Relaxed point defects in CaAs2O6 (P-31m)

Each is one defect in a periodic cell, named by the atoms that it adds and removes. Nearby atoms may have rearranged, and its site needn't be the most stable one. Unless it was free, the lattice is the bulk crystal's, which may come from another functional.

O in place of one Ca atom (As16Ca7O49, charge -4), loosely relaxed in r2SCAN:
72
Lattice="-4.8408 -8.3845 0 -9.6816 0 0 0 0 -10.1929" pbc="T T T"
Ca -7.328 -4.176 -10.139
Ca -12.016 -4.047 -10.09
Ca -4.87 -0.01 -10.141
O -1.649 -1.786 -9.175
O -9.975 -1.232 -9.222
O -10.075 -4.365 -8.951
O -12.586 -8.321 -8.67
O -10.537 -6.814 -8.678
O -8.077 -5.818 -8.69
O -8.03 -8.371 -8.59
O -5.726 -6.832 -8.64
O -3.322 -5.692 -8.645
O -5.566 -4.23 -8.572
O -3.523 -2.751 -8.573
O -7.886 -2.601 -8.616
O -5.701 -1.546 -8.595
As -9.576 -2.618 -7.863
As -7.243 -7.044 -7.662
As -12.046 -6.935 -7.675
As -9.6 -5.531 -7.691
As -4.859 -5.639 -7.625
As -2.576 -1.473 -7.583
As -7.204 -1.283 -7.591
As -4.947 -2.836 -7.543
O -11.161 -5.685 -6.683
O -1.795 -0.058 -6.676
O -11.389 -8.268 -6.58
O -13.546 -6.783 -6.592
O -8.745 -6.823 -6.614
O -8.988 -4.291 -6.618
O -4.1 -1.526 -6.576
O -6.326 -5.872 -6.531
O -4.339 -4.231 -6.52
O -6.372 -2.568 -6.498
O -8.61 -1.389 -6.543
O -1.845 -2.531 -6.43
Ca -4.851 -8.369 -5.16
Ca -12.084 -4.189 -5.15
Ca -7.293 -4.238 -5.157
Ca -9.662 -8.323 -5.103
O -12.691 -8.359 -3.597
O -7.853 -8.376 -3.604
O -10.606 -6.775 -3.582
O -5.747 -6.789 -3.57
O -8.17 -5.79 -3.579
O -3.333 -5.74 -3.592
O -10.246 -4.182 -3.616
O -5.44 -4.18 -3.551
O -8.134 -2.614 -3.635
O -3.328 -2.601 -3.574
O -10.572 -1.553 -3.61
O -5.73 -1.553 -3.564
As -9.68 -5.574 -2.556
As -9.646 -2.766 -2.587
As -7.261 -1.378 -2.558
As -12.126 -6.963 -2.532
As -7.246 -6.996 -2.524
As -4.83 -5.587 -2.515
As -4.825 -2.783 -2.536
As -2.391 -1.377 -2.549
O -11.47 -8.362 -1.551
O -9.048 -4.182 -1.568
O -11.178 -2.648 -1.602
O -8.741 -1.588 -1.57
O -6.673 -8.38 -1.534
O -8.787 -6.803 -1.521
O -3.919 -6.78 -1.522
O -11.187 -5.727 -1.529
O -6.369 -5.733 -1.524
O -4.225 -4.171 -1.498
O -6.334 -2.598 -1.513
O -3.913 -1.57 -1.51

O in place of one Ca atom (As16Ca7O49, charge +1, atomic moments summing to 0.9 μB), loosely relaxed in r2SCAN:
72
Lattice="-4.8408 -8.3845 0 -9.6816 0 0 0 0 -10.1929" pbc="T T T"
Ca -12.124 -4.239 -10.191
O -0.502 -0.744 -9.428
O -7.838 -8.382 -8.652
O -10.599 -6.804 -8.674
O -5.435 -4.189 -8.673
O -8.199 -2.587 -8.66
O -12.68 -8.381 -8.639
O -5.771 -6.765 -8.637
O -8.178 -5.745 -8.632
O -3.32 -5.744 -8.627
O -10.226 -4.162 -8.624
O -3.337 -2.541 -8.624
O -5.736 -1.566 -8.64
As -12.125 -6.99 -7.636
As -7.228 -6.925 -7.613
As -9.693 -5.661 -7.626
As -4.836 -5.603 -7.632
As -4.902 -2.832 -7.629
As -7.234 -1.337 -7.623
As -9.496 -2.937 -7.511
As -2.64 -1.299 -7.509
O -1.425 -2.462 -6.898
O -11.496 -8.368 -6.564
O -6.67 -8.377 -6.589
O -8.769 -6.851 -6.61
O -3.928 -6.795 -6.58
O -11.183 -5.775 -6.604
O -6.341 -5.751 -6.555
O -4.252 -4.179 -6.603
O -6.398 -2.634 -6.618
O -8.767 -1.581 -6.594
O -9.081 -4.266 -6.481
O -4.001 -1.605 -6.483
Ca -14.499 -8.357 -5.024
Ca -9.734 -8.347 -4.992
Ca -12.152 -4.293 -5.026
Ca -7.199 -4.212 -4.997
O -10.636 -6.801 -3.556
O -13.041 -5.832 -3.57
O -8.209 -5.802 -3.579
O -10.31 -4.199 -3.565
O -5.408 -4.248 -3.554
O -3.319 -2.653 -3.571
O -8.185 -2.641 -3.578
O -5.75 -1.645 -3.586
O -7.853 -0.043 -3.552
O -5.78 -6.848 -3.527
O -0.908 -1.569 -3.529
O -3.028 -0.028 -3.53
As -12.136 -7.024 -2.493
As -7.293 -6.975 -2.525
As -9.722 -5.604 -2.534
As -4.835 -5.648 -2.488
As -4.836 -2.85 -2.536
As -9.681 -2.821 -2.529
As -7.242 -1.434 -2.539
As -2.436 -1.447 -2.526
O -13.613 -6.833 -1.479
O -8.8 -6.807 -1.503
O -11.207 -5.793 -1.488
O -6.381 -5.775 -1.509
O -9.106 -4.228 -1.509
O -4.24 -4.227 -1.49
O -6.332 -2.656 -1.514
O -11.194 -2.641 -1.492
O -8.699 -1.697 -1.482
O -3.941 -1.635 -1.506
O -6.631 -0.04 -1.528
O -1.981 -0.023 -1.428
O -0.349 -0.439 -0.379
Ca -7.273 -4.206 -0.033
Ca -4.849 -0.019 -0.039

O in place of one Ca atom (As16Ca7O49, charge +5, atomic moments summing to 0.8 μB), loosely relaxed in r2SCAN:
72
Lattice="-4.8408 -8.3845 0 -9.6816 0 0 0 0 -10.1929" pbc="T T T"
O -4.99 -7.63 -10.185
Ca -7.209 -4.239 -10.19
O -5.643 -6.911 -9.317
O -10.551 -1.549 -8.771
O -8.202 -5.871 -8.704
O -10.278 -4.202 -8.713
O -5.331 -4.197 -8.678
O -8.119 -2.679 -8.67
O -3.287 -2.634 -8.673
O -5.747 -1.566 -8.669
O -3.054 -0.051 -8.66
O -7.938 -0.027 -8.666
O -10.61 -6.862 -8.631
O -12.955 -5.789 -8.646
As -9.699 -5.585 -7.657
As -9.626 -2.857 -7.681
As -7.428 -7.086 -7.613
As -12.042 -6.99 -7.552
As -4.669 -5.484 -7.596
As -4.811 -2.77 -7.645
As -7.216 -1.484 -7.621
As -2.427 -1.445 -7.635
O -6.268 -5.904 -6.937
O -11.129 -2.611 -6.664
O -8.8 -1.515 -6.734
O -1.741 -0.026 -6.714
O -13.611 -6.854 -6.644
O -11.177 -5.758 -6.583
O -9.064 -4.213 -6.643
O -6.318 -2.65 -6.602
O -3.894 -1.601 -6.599
O -6.678 -0.045 -6.607
O -8.773 -6.782 -6.541
O -4.22 -4.171 -6.542
Ca -7.306 -4.239 -5.111
Ca -4.814 -0.058 -5.084
Ca -9.697 -0.033 -5.067
Ca -12.062 -4.128 -5.046
O -10.542 -6.77 -3.662
O -5.421 -4.103 -3.703
O -5.789 -6.774 -3.635
O -8.148 -5.758 -3.563
O -10.279 -4.208 -3.561
O -8.192 -2.62 -3.565
O -5.734 -1.547 -3.57
O -7.852 -0.013 -3.571
O -3.013 -0.031 -3.597
O -3.303 -2.599 -3.529
O -10.546 -1.551 -3.503
O -3.418 -5.917 -3.294
As -5.03 -5.456 -2.688
As -11.904 -7.065 -2.629
As -7.296 -7.044 -2.568
As -7.236 -1.433 -2.598
As -9.626 -5.566 -2.53
As -9.725 -2.835 -2.543
As -4.822 -2.737 -2.538
As -2.414 -1.38 -2.471
O -6.345 -5.792 -1.554
O -4.346 -4.215 -1.553
O -8.857 -1.446 -1.569
O -6.711 -8.358 -1.495
O -8.777 -6.79 -1.524
O -11.183 -5.834 -1.528
O -9.081 -4.156 -1.487
O -11.198 -2.633 -1.493
O -6.396 -2.614 -1.533
O -3.937 -1.6 -1.467
O -6.69 -0.005 -1.514
O -4.194 -6.955 -0.699
Ca -2.467 -4.217 -0.07
Ca -9.64 -8.36 -0.034

O in place of one Ca atom (As16Ca7O49, charge +3, atomic moments summing to 0.9 μB), loosely relaxed in r2SCAN:
72
Lattice="-4.8408 -8.3845 0 -9.6816 0 0 0 0 -10.1929" pbc="T T T"
Ca -7.252 -4.191 -10.163
O -4.831 -7.626 -10.14
O -5.538 -6.94 -9.3
O -12.64 -8.377 -8.686
O -10.556 -6.813 -8.651
O -12.954 -5.763 -8.659
O -8.172 -5.84 -8.665
O -10.272 -4.187 -8.707
O -5.348 -4.22 -8.672
O -8.149 -2.643 -8.68
O -3.306 -2.641 -8.672
O -10.576 -1.562 -8.681
O -5.737 -1.599 -8.708
O -3.033 -0.02 -8.665
As -9.722 -5.558 -7.651
As -9.657 -2.8 -7.676
As -4.839 -2.753 -7.656
As -7.26 -1.404 -7.691
As -7.448 -7.082 -7.57
As -12.05 -7.044 -7.634
As -4.66 -5.487 -7.582
As -2.404 -1.45 -7.648
O -6.267 -5.909 -6.911
O -8.777 -1.571 -6.653
O -13.6 -6.82 -6.635
O -11.208 -5.765 -6.618
O -9.082 -4.196 -6.638
O -11.165 -2.628 -6.619
O -6.345 -2.623 -6.643
O -3.913 -1.577 -6.628
O -6.653 -0.033 -6.598
O -1.814 -0.019 -6.637
O -8.799 -6.767 -6.518
O -4.242 -4.154 -6.534
Ca -12.054 -4.174 -5.066
Ca -7.306 -4.177 -5.141
Ca -4.841 -0.083 -5.101
Ca -9.675 -0.043 -5.102
O -10.556 -6.767 -3.68
O -5.435 -4.14 -3.689
O -5.77 -6.805 -3.594
O -8.151 -5.755 -3.576
O -10.285 -4.192 -3.553
O -8.193 -2.636 -3.585
O -3.333 -2.615 -3.563
O -10.583 -1.569 -3.553
O -5.769 -1.569 -3.571
O -7.858 -0.017 -3.573
O -3.028 -0.028 -3.606
O -3.419 -5.921 -3.28
As -11.909 -7.09 -2.633
As -7.305 -7.04 -2.574
As -5.026 -5.472 -2.648
As -7.286 -1.452 -2.551
As -9.639 -5.557 -2.545
As -9.696 -2.794 -2.515
As -4.841 -2.743 -2.549
As -2.418 -1.401 -2.517
O -6.702 -8.376 -1.528
O -8.792 -6.814 -1.545
O -11.188 -5.851 -1.532
O -6.376 -5.777 -1.538
O -9.094 -4.191 -1.487
O -4.325 -4.217 -1.549
O -6.366 -2.641 -1.533
O -1.531 -2.638 -1.521
O -8.784 -1.567 -1.525
O -3.936 -1.591 -1.497
O -6.659 -0.02 -1.53
O -4.136 -6.91 -0.742
Ca -9.688 -8.375 -0.005
Ca -2.428 -4.193 -0.047

O in place of one Ca atom (As16Ca7O49, charge -1, atomic moments summing to 0.8 μB), relaxed in r2SCAN:
72
Lattice="-4.8408 -8.3845 0 -9.6816 0 0 0 0 -10.1929" pbc="T T T"
O -0.443 -0.764 -9.66
O -0.924 -1.6 -8.767
O -12.655 -8.376 -8.658
O -10.583 -6.802 -8.663
O -5.767 -6.765 -8.657
O -8.178 -5.746 -8.65
O -5.441 -4.182 -8.663
O -5.728 -1.57 -8.65
O -7.905 -8.367 -8.64
O -3.312 -5.736 -8.636
O -10.256 -4.189 -8.647
O -8.134 -2.644 -8.641
O -3.342 -2.593 -8.645
As -12.113 -6.993 -7.643
As -7.237 -6.955 -7.646
As -9.684 -5.622 -7.623
As -4.841 -5.603 -7.643
As -9.59 -2.854 -7.598
As -4.869 -2.813 -7.623
As -7.246 -1.36 -7.646
As -2.519 -1.349 -7.597
O -1.488 -2.577 -6.708
O -11.499 -8.376 -6.575
O -8.756 -6.814 -6.6
O -3.929 -6.804 -6.599
O -11.184 -5.774 -6.597
O -6.347 -5.762 -6.575
O -9.082 -4.215 -6.557
O -4.25 -4.188 -6.597
O -6.365 -2.606 -6.6
O -8.782 -1.56 -6.626
O -3.951 -1.589 -6.556
O -1.802 -0.001 -6.625
Ca -4.833 -8.37 -5.058
Ca -2.416 -4.184 -5.069
Ca -9.713 -8.359 -5.045
Ca -7.225 -4.206 -5.045
O -12.689 -8.381 -3.595
O -10.607 -6.789 -3.573
O -5.756 -6.793 -3.595
O -8.184 -5.781 -3.586
O -3.327 -5.76 -3.594
O -10.277 -4.189 -3.578
O -5.419 -4.195 -3.573
O -8.171 -2.62 -3.622
O -3.332 -2.61 -3.578
O -5.758 -1.592 -3.585
O -0.92 -1.592 -3.609
O -3.025 -0.001 -3.623
As -7.255 -7.002 -2.55
As -12.124 -6.987 -2.53
As -9.685 -5.588 -2.548
As -4.832 -5.608 -2.53
As -9.671 -2.776 -2.549
As -4.839 -2.796 -2.548
As -7.279 -1.398 -2.549
As -2.412 -1.379 -2.549
O -6.693 -8.381 -1.551
O -8.755 -1.6 -1.551
O -8.778 -6.802 -1.522
O -3.92 -6.787 -1.524
O -11.184 -5.767 -1.507
O -6.368 -5.75 -1.548
O -9.082 -4.196 -1.523
O -4.246 -4.184 -1.507
O -6.345 -2.616 -1.522
O -1.517 -2.626 -1.537
O -3.935 -1.578 -1.523
O -6.638 -0.003 -1.548
Ca -9.699 -8.38 -0.034
Ca -7.25 -4.204 -0.034
Ca -2.431 -4.208 -0.02

O in place of one Ca atom (As16Ca7O49, charge -3, atomic moments summing to 0.9 μB), loosely relaxed in r2SCAN:
72
Lattice="-4.8408 -8.3845 0 -9.6816 0 0 0 0 -10.1929" pbc="T T T"
Ca -7.275 -4.191 -10.165
Ca -4.925 -0.004 -10.171
Ca -2.363 -4.072 -10.132
O -1.617 -1.688 -9.242
O -9.918 -1.408 -9.055
O -10.175 -4.29 -8.795
O -12.589 -8.365 -8.654
O -10.566 -6.798 -8.663
O -5.781 -6.807 -8.679
O -8.142 -5.765 -8.652
O -3.336 -5.726 -8.655
O -8.081 -8.335 -8.602
O -5.541 -4.221 -8.578
O -7.865 -2.668 -8.555
O -3.516 -2.711 -8.626
O -5.684 -1.538 -8.553
As -12.085 -6.966 -7.662
As -7.265 -7.006 -7.665
As -9.532 -2.74 -7.728
As -2.563 -1.421 -7.694
As -9.66 -5.569 -7.637
As -4.87 -5.648 -7.647
As -7.19 -1.316 -7.569
As -4.906 -2.847 -7.539
O -1.626 -2.544 -6.699
O -1.8 -0.045 -6.725
O -11.423 -8.294 -6.556
O -13.599 -6.828 -6.623
O -8.762 -6.815 -6.592
O -11.204 -5.721 -6.638
O -9.06 -4.277 -6.552
O -6.343 -5.846 -6.549
O -4.288 -4.251 -6.547
O -6.312 -2.567 -6.467
O -3.968 -1.599 -6.547
O -8.629 -1.476 -6.526
Ca -2.375 -4.104 -5.157
Ca -9.666 -8.366 -5.092
Ca -4.868 -8.366 -5.147
Ca -7.26 -4.229 -5.112
O -12.703 -8.351 -3.606
O -7.842 -8.364 -3.618
O -10.592 -6.783 -3.584
O -5.741 -6.769 -3.592
O -8.164 -5.778 -3.575
O -3.315 -5.706 -3.616
O -10.244 -4.184 -3.613
O -5.442 -4.157 -3.558
O -8.137 -2.611 -3.624
O -3.341 -2.578 -3.588
O -10.587 -1.577 -3.636
O -5.745 -1.542 -3.562
As -12.124 -6.945 -2.556
As -9.674 -5.577 -2.554
As -9.65 -2.77 -2.582
As -7.281 -1.365 -2.554
As -2.395 -1.365 -2.558
As -7.233 -6.987 -2.533
As -4.82 -5.568 -2.539
As -4.836 -2.76 -2.537
O -6.651 -8.374 -1.553
O -11.496 -8.348 -1.558
O -11.186 -2.64 -1.609
O -8.764 -1.576 -1.57
O -8.773 -6.802 -1.518
O -3.914 -6.755 -1.546
O -11.181 -5.729 -1.529
O -6.354 -5.728 -1.538
O -9.058 -4.182 -1.546
O -4.231 -4.151 -1.507
O -6.338 -2.573 -1.499
O -3.915 -1.55 -1.515

O in place of one As atom (As15Ca8O49, charge +1, atomic moments summing to 1.7 μB), loosely relaxed in r2SCAN:
72
Lattice="-4.8408 -8.3845 0 -9.6816 0 0 0 0 -10.1929" pbc="T T T"
O -5.741 -6.612 -8.854
O -3.469 -5.861 -8.852
O -5.273 -4.293 -8.851
O -7.749 -8.3 -8.711
O -10.697 -6.755 -8.722
O -8.206 -5.756 -8.658
O -10.307 -4.169 -8.678
O -8.178 -2.652 -8.673
O -3.306 -2.577 -8.66
O -5.743 -1.691 -8.709
O -10.557 -1.564 -8.677
O -7.853 -0.036 -8.666
O -4.844 -5.58 -8.301
As -9.732 -5.561 -7.66
As -7.265 -1.454 -7.659
As -2.366 -1.356 -7.659
As -12.118 -7.041 -7.603
As -7.301 -6.927 -7.565
As -9.684 -2.796 -7.624
As -4.776 -2.765 -7.572
O -11.242 -5.755 -6.657
O -6.624 -8.347 -6.643
O -8.859 -6.838 -6.634
O -9.124 -4.204 -6.599
O -6.339 -2.647 -6.641
O -1.505 -2.575 -6.603
O -8.747 -1.602 -6.601
O -3.909 -1.48 -6.632
O -6.622 -0.043 -6.627
O -13.485 -6.933 -6.487
O -6.506 -5.812 -6.481
O -4.2 -4.014 -6.486
Ca -12.078 -4.212 -5.051
Ca -7.253 -4.165 -5.057
Ca -9.687 -8.382 -5.025
Ca -0.039 -0.017 -5.045
O -7.854 -8.376 -3.57
O -10.605 -6.799 -3.568
O -5.758 -6.801 -3.561
O -8.184 -5.77 -3.569
O -3.336 -5.776 -3.562
O -10.276 -4.191 -3.573
O -5.434 -4.19 -3.56
O -8.175 -2.607 -3.573
O -3.331 -2.605 -3.568
O -5.752 -1.587 -3.568
O -0.918 -1.583 -3.574
O -7.855 -0.005 -3.568
As -9.683 -2.793 -2.555
As -12.112 -6.989 -2.534
As -7.262 -6.975 -2.537
As -9.691 -5.593 -2.54
As -4.843 -5.589 -2.539
As -4.835 -2.8 -2.534
As -7.254 -1.399 -2.54
As -2.425 -1.387 -2.542
O -6.667 -8.377 -1.509
O -8.772 -6.797 -1.501
O -3.938 -6.812 -1.508
O -11.198 -5.771 -1.507
O -6.354 -5.761 -1.509
O -9.112 -4.19 -1.511
O -4.234 -4.194 -1.508
O -6.346 -2.615 -1.505
O -1.497 -2.588 -1.512
O -8.759 -1.597 -1.512
O -3.925 -1.582 -1.501
O -6.669 -0.002 -1.5
Ca -7.332 -4.204 -0.054
Ca -2.394 -4.119 -0.055
Ca -9.645 -0.052 -0.056
Ca -9.673 -8.383 -0.014

O in place of one As atom (As15Ca8O49, charge -1), loosely relaxed in r2SCAN:
72
Lattice="-4.8408 -8.3845 0 -9.6816 0 0 0 0 -10.1929" pbc="T T T"
Ca -14.46 -8.377 -10.176
Ca -2.435 -4.156 -10.171
Ca -4.845 -0.01 -10.119
O -5.775 -6.567 -8.917
O -13.011 -5.955 -8.874
O -5.268 -4.352 -8.899
O -7.709 -8.257 -8.73
O -10.737 -6.762 -8.73
O -8.277 -5.748 -8.688
O -10.343 -4.15 -8.653
O -3.262 -2.53 -8.672
O -5.705 -1.787 -8.709
O -10.512 -1.533 -8.655
O -7.812 -0.123 -8.696
O -8.154 -2.708 -8.632
O -4.946 -5.565 -8.324
As -9.788 -5.59 -7.666
As -7.207 -1.473 -7.651
As -2.351 -1.304 -7.665
As -12.209 -7.068 -7.558
As -9.671 -2.795 -7.597
As -7.328 -6.87 -7.537
As -4.7 -2.763 -7.487
O -8.931 -6.879 -6.686
O -3.893 -1.361 -6.68
O -6.511 -0.091 -6.702
O -6.623 -8.313 -6.64
O -11.252 -5.78 -6.635
O -6.565 -5.742 -6.56
O -9.161 -4.225 -6.586
O -6.306 -2.644 -6.598
O -1.491 -2.53 -6.589
O -8.707 -1.629 -6.581
O -13.521 -7.009 -6.524
O -4.127 -3.996 -6.525
Ca -9.705 -8.369 -5.076
Ca -4.837 -8.343 -5.134
Ca -7.233 -4.21 -5.133
Ca -2.45 -4.222 -5.138
O -7.866 -8.379 -3.557
O -10.606 -6.802 -3.558
O -5.766 -6.797 -3.565
O -8.193 -5.771 -3.562
O -3.338 -5.771 -3.557
O -10.294 -4.187 -3.557
O -5.442 -4.18 -3.56
O -8.171 -2.621 -3.552
O -3.33 -2.602 -3.558
O -5.752 -1.572 -3.553
O -0.908 -1.565 -3.557
O -7.859 -0.006 -3.555
As -4.851 -5.582 -2.55
As -12.114 -6.987 -2.53
As -7.27 -6.978 -2.534
As -9.697 -5.587 -2.532
As -9.689 -2.79 -2.543
As -4.837 -2.79 -2.532
As -7.263 -1.399 -2.527
As -2.418 -1.388 -2.531
O -11.509 -8.382 -1.491
O -6.658 -8.373 -1.504
O -8.781 -6.805 -1.496
O -3.949 -6.808 -1.519
O -11.206 -5.763 -1.504
O -6.365 -5.75 -1.521
O -9.103 -4.19 -1.502
O -4.238 -4.191 -1.511
O -6.349 -2.615 -1.498
O -1.51 -2.603 -1.498
O -8.769 -1.586 -1.496
O -3.93 -1.571 -1.494
Ca -7.312 -4.22 0

O in place of one As atom (As15Ca8O49, charge -3), loosely relaxed in r2SCAN:
72
Lattice="-4.8408 -8.3845 0 -9.6816 0 0 0 0 -10.1929" pbc="T T T"
Ca -4.859 -8.312 -10.063
Ca -9.655 -8.236 -10.105
Ca -7.233 -4.278 -10.119
Ca -2.586 -4.279 -10.097
O -5.302 -3.815 -9.252
O -5.944 -6.889 -8.857
O -3.234 -2.525 -8.792
O -8.286 -5.791 -8.739
O -10.343 -4.182 -8.666
O -8.204 -2.573 -8.725
O -5.78 -1.387 -8.734
O -10.754 -6.768 -8.618
O -10.562 -1.538 -8.625
O -3.102 -0.024 -8.618
O -12.807 -8.337 -8.478
O -3.325 -5.742 -8.395
As -4.858 -2.807 -7.966
As -7.157 -6.911 -7.657
As -7.246 -1.399 -7.654
As -9.703 -5.628 -7.645
O -4.506 -5.392 -7.626
As -9.691 -2.805 -7.647
As -2.443 -1.371 -7.642
As -12.143 -7.022 -7.325
O -4.184 -4.187 -6.88
O -6.339 -2.738 -6.83
O -8.849 -6.874 -6.684
O -9.058 -4.199 -6.66
O -3.96 -1.712 -6.673
O -11.197 -2.639 -6.607
O -8.725 -1.653 -6.568
O -6.506 -0.137 -6.573
O -1.869 -0.047 -6.569
O -11.095 -5.751 -6.486
O -6.559 -5.835 -6.48
O -13.25 -6.942 -6.051
Ca -2.545 -4.26 -5.178
Ca -7.222 -4.22 -5.228
Ca -4.713 -0.041 -5.182
Ca -0.048 -0.003 -5.155
O -7.835 -8.381 -3.573
O -10.583 -6.855 -3.552
O -5.718 -6.827 -3.562
O -8.171 -5.775 -3.595
O -10.324 -4.213 -3.574
O -5.406 -4.199 -3.639
O -8.206 -2.626 -3.58
O -3.345 -2.585 -3.603
O -5.781 -1.573 -3.605
O -0.927 -1.589 -3.55
O -12.974 -5.764 -3.524
O -7.903 -0.009 -3.523
As -7.241 -6.981 -2.558
As -9.681 -5.602 -2.564
As -4.823 -5.582 -2.562
As -4.861 -2.783 -2.58
As -12.095 -7.012 -2.517
As -9.707 -2.812 -2.536
As -7.293 -1.418 -2.542
As -2.43 -1.402 -2.524
O -6.344 -5.74 -1.559
O -4.22 -4.173 -1.587
O -6.378 -2.656 -1.569
O -8.744 -6.797 -1.53
O -3.918 -6.774 -1.473
O -11.167 -5.802 -1.487
O -9.086 -4.208 -1.534
O -1.55 -2.65 -1.505
O -8.797 -1.597 -1.503
O -3.967 -1.553 -1.541
O -6.669 -0.029 -1.486
O -1.821 0.001 -1.51

O in place of one As atom (As15Ca8O49, charge -5), loosely relaxed in r2SCAN:
72
Lattice="-4.8408 -8.3845 0 -9.6816 0 0 0 0 -10.1929" pbc="T T T"
Ca -9.622 -8.379 -10.057
Ca -7.376 -4.243 -10.102
Ca -2.528 -4.253 -10.049
Ca -9.646 -0.023 -10.047
O -5.412 -4.93 -9.399
O -5.538 -3.493 -9.174
O -10.099 -4.242 -8.715
O -8.173 -2.479 -8.687
O -10.623 -1.684 -8.673
O -12.728 -8.274 -8.558
O -5.738 -7.23 -8.596
O -10.425 -6.86 -8.603
O -7.995 -5.816 -8.578
O -12.701 -5.72 -8.65
O -3.331 -2.651 -8.617
O -3.076 -0.102 -8.563
O -5.733 -1.334 -8.528
As -9.526 -5.671 -7.621
As -9.645 -2.826 -7.627
As -4.911 -2.807 -7.613
As -2.446 -1.48 -7.598
As -7.278 -1.263 -7.587
As -7.027 -7.055 -7.531
As -12.134 -6.812 -7.515
O -8.712 -6.877 -6.568
O -8.904 -4.174 -6.643
O -4.592 -4.108 -6.585
O -11.192 -2.796 -6.634
O -6.475 -2.532 -6.611
O -8.849 -1.511 -6.602
O -11.479 -8.35 -6.52
O -10.953 -5.711 -6.545
O -3.941 -1.626 -6.541
O -1.844 -0.234 -6.496
O -13.222 -6.603 -6.204
O -6.339 -6.183 -6.231
Ca -2.781 -4.444 -5.388
Ca -4.861 -8.052 -5.3
Ca -6.978 -4.342 -5.319
Ca -9.651 -8.373 -5.186
O -7.873 -8.379 -3.576
O -10.617 -6.848 -3.563
O -8.189 -5.784 -3.597
O -10.34 -4.217 -3.616
O -5.432 -4.216 -3.563
O -8.177 -2.648 -3.62
O -3.348 -2.611 -3.61
O -5.763 -1.572 -3.601
O -0.912 -1.551 -3.603
O -5.734 -6.824 -3.505
O -3.353 -5.781 -3.498
O -7.905 -0.004 -3.549
As -9.71 -5.593 -2.587
As -9.707 -2.812 -2.621
As -4.846 -2.792 -2.568
As -7.289 -1.428 -2.577
As -2.418 -1.408 -2.575
As -12.122 -7.012 -2.511
As -7.277 -6.988 -2.543
As -4.857 -5.59 -2.469
O -9.108 -4.202 -1.575
O -6.373 -2.638 -1.565
O -1.529 -2.639 -1.56
O -8.793 -1.612 -1.551
O -8.795 -6.807 -1.526
O -3.941 -6.812 -1.452
O -11.197 -5.785 -1.514
O -6.41 -5.755 -1.523
O -4.209 -4.163 -1.55
O -3.943 -1.566 -1.546
O -6.676 -0.035 -1.505
O -1.841 -0.014 -1.515

O in place of one As atom (As15Ca8O49, charge -2, atomic moments summing to 0.9 μB), loosely relaxed in r2SCAN:
72
Lattice="-4.8408 -8.3845 0 -9.6816 0 0 0 0 -10.1929" pbc="T T T"
Ca -7.331 -4.226 -10.167
Ca -4.797 -8.3 -10.121
Ca -2.436 -4.171 -10.15
Ca -4.819 -0.041 -10.104
O -12.79 -6.013 -9.002
O -5.857 -6.535 -8.816
O -5.393 -4.217 -8.824
O -7.726 -8.266 -8.71
O -10.564 -6.854 -8.688
O -10.314 -4.182 -8.664
O -3.285 -2.544 -8.703
O -5.721 -1.744 -8.709
O -10.532 -1.55 -8.672
O -7.797 -0.147 -8.739
O -8.212 -5.714 -8.603
O -8.163 -2.707 -8.632
O -5.019 -5.517 -8.244
As -12.199 -7.036 -7.666
As -2.388 -1.319 -7.676
As -9.75 -5.622 -7.64
As -9.68 -2.809 -7.613
As -7.209 -1.46 -7.649
As -7.271 -6.869 -7.482
As -4.746 -2.838 -7.547
O -13.539 -6.99 -6.651
O -11.248 -5.785 -6.661
O -3.914 -1.421 -6.69
O -6.563 -0.084 -6.686
O -6.621 -8.361 -6.621
O -8.893 -6.876 -6.622
O -9.17 -4.219 -6.565
O -6.32 -2.648 -6.597
O -1.512 -2.56 -6.62
O -8.73 -1.626 -6.593
O -4.131 -4.021 -6.537
O -6.55 -5.826 -6.38
Ca -4.805 -8.27 -5.187
Ca -2.452 -4.225 -5.179
Ca -7.249 -4.193 -5.138
Ca -4.883 -0.016 -5.123
O -12.69 -8.383 -3.563
O -7.883 -8.369 -3.556
O -10.595 -6.797 -3.57
O -5.764 -6.806 -3.551
O -3.341 -5.77 -3.578
O -10.288 -4.175 -3.568
O -5.451 -4.184 -3.558
O -3.336 -2.602 -3.569
O -5.759 -1.577 -3.553
O -0.91 -1.548 -3.568
O -8.182 -5.754 -3.547
O -8.174 -2.608 -3.547
As -4.849 -5.585 -2.551
As -12.106 -6.978 -2.543
As -7.272 -6.978 -2.529
As -9.695 -5.573 -2.539
As -9.693 -2.772 -2.545
As -4.843 -2.794 -2.535
As -7.267 -1.391 -2.52
As -2.423 -1.383 -2.546
O -11.497 -8.372 -1.504
O -6.667 -8.374 -1.5
O -8.783 -6.79 -1.491
O -3.943 -6.81 -1.532
O -6.355 -5.757 -1.506
O -11.207 -5.75 -1.522
O -9.106 -4.174 -1.503
O -4.235 -4.193 -1.517
O -6.356 -2.615 -1.496
O -1.518 -2.602 -1.515
O -8.781 -1.557 -1.492
O -3.933 -1.575 -1.508
